Relaxed crystal structures

Er2S3 (Pnma), relaxed in r2SCAN:
{"group": "Pnma", "cell": {"a": 10.509, "b": 3.816, "c": 10.405}, "sites": [["Er", "4c", 0.0105, 0.25, 0.1868], ["Er", "4c", 0.1917, 0.25, 0.5038], ["S", "4c", 0.1187, 0.25, 0.9443], ["S", "4c", 0.2734, 0.25, 0.1943], ["S", "4c", 0.4538, 0.25, 0.8729]]}

Er2OS2 (Pnma), relaxed in r2SCAN:
{"group": "Pnma", "cell": {"a": 15.389, "b": 3.764, "c": 6.481}, "sites": [["Er", "4c", 0.9469, 0.25, 0.1953], ["Er", "4c", 0.1725, 0.25, 0.2354], ["O", "4c", 0.0704, 0.25, 0.9976], ["S", "4c", 0.064, 0.75, 0.3721], ["S", "4c", 0.2082, 0.25, 0.661]]}

Y2OS2 (Pnma), relaxed in r2SCAN:
{"group": "Pnma", "cell": {"a": 15.616, "b": 3.823, "c": 6.528}, "sites": [["Y", "4c", 0.9466, 0.25, 0.1958], ["Y", "4c", 0.1727, 0.25, 0.236], ["O", "4c", 0.0703, 0.25, 0.9976], ["S", "4c", 0.0641, 0.75, 0.3711], ["S", "4c", 0.2082, 0.25, 0.664]]}

Y2OS2 (Pnma), relaxed in r2SCAN:
{"group": "Pnma", "cell": {"a": 15.56, "b": 3.807, "c": 6.739}, "sites": [["Y", "4c", 0.0405, 0.25, 0.2052], ["Y", "4c", 0.1645, 0.25, 0.7548], ["O", "4c", 0.0309, 0.25, 0.8687], ["S", "4c", 0.1818, 0.75, 0.0443], ["S", "4c", 0.0997, 0.75, 0.5126]]}

Y2OSe2 (Pnma), relaxed in r2SCAN:
{"group": "Pnma", "cell": {"a": 16.097, "b": 3.91, "c": 6.993}, "sites": [["Y", "4c", 0.0381, 0.25, 0.1962], ["Y", "4c", 0.1593, 0.25, 0.759], ["O", "4c", 0.0301, 0.25, 0.8729], ["Se", "4c", 0.182, 0.75, 0.0512], ["Se", "4c", 0.098, 0.75, 0.5109]]}

YScOSe2 (Pnma), relaxed in r2SCAN:
{"group": "Pnma", "cell": {"a": 15.546, "b": 3.798, "c": 6.838}, "sites": [["Y", "4c", 0.0435, 0.25, 0.2021], ["Sc", "4c", 0.1537, 0.25, 0.7647], ["O", "4c", 0.0319, 0.25, 0.87], ["Se", "4c", 0.1887, 0.75, 0.0414], ["Se", "4c", 0.1021, 0.75, 0.5192]]}

LaLuS3 (Pnma), relaxed in r2SCAN:
{"group": "Pnma", "cell": {"a": 8.137, "b": 3.954, "c": 14.469}, "sites": [["La", "4c", 0.3698, 0.25, 0.8037], ["Lu", "4c", 0.1899, 0.25, 0.0438], ["S", "4c", 0.3411, 0.25, 0.207], ["S", "4c", 0.1582, 0.25, 0.4522], ["S", "4c", -0.003, 0.25, 0.89]]}

Ac2S3 (Pnma), relaxed in r2SCAN:
{"group": "Pnma", "cell": {"a": 11.592, "b": 4.289, "c": 11.293}, "sites": [["Ac", "4c", 0.0067, 0.25, 0.1868], ["Ac", "4c", 0.1908, 0.25, 0.5078], ["S", "4c", 0.1196, 0.25, 0.9451], ["S", "4c", 0.2709, 0.25, 0.1997], ["S", "4c", 0.4528, 0.25, 0.8738]]}

BaThS3 (Pnma), relaxed in r2SCAN:
{"group": "Pnma", "cell": {"a": 11.15, "b": 4.37, "c": 11.039}, "sites": [["Th", "4c", 0.0048, 0.25, 0.1882], ["Ba", "4c", 0.1947, 0.25, 0.5083], ["S", "4c", 0.0984, 0.25, 0.9444], ["S", "4c", 0.266, 0.25, 0.214], ["S", "4c", 0.4571, 0.25, 0.847]]}

BaThS3 (Pnma), relaxed in r2SCAN:
{"group": "Pnma", "cell": {"a": 7.7, "b": 10.586, "c": 7.358}, "sites": [["Ba", "4c", 0.0663, 0.25, 0.4797], ["Th", "4a", 0, 0, 0], ["S", "4c", 0.4667, 0.25, 0.6037], ["S", "8d", 0.2007, 0.5547, 0.6978]]}

BaThS3 (Cmcm), relaxed in r2SCAN:
{"group": "Cmcm", "cell": {"a": 4.182, "b": 13.533, "c": 10.259}, "sites": [["Ba", "4c", 0, 0.2574, 0.25], ["Th", "4a", 0, 0, 0], ["S", "4c", 0, 0.9267, 0.25], ["S", "8f", 0, 0.6324, 0.0557]]}

BaThS3 (Pnma), relaxed in r2SCAN:
{"group": "Pnma", "cell": {"a": 7.704, "b": 4.334, "c": 16.523}, "sites": [["Ba", "4c", 0.1381, 0.25, 0.2023], ["Th", "4c", 0.2627, 0.25, 0.9564], ["S", "4c", 0.0151, 0.25, 0.4086], ["S", "4c", 0.1642, 0.25, 0.7973], ["S", "4c", 0.3706, 0.25, 0.5488]]}
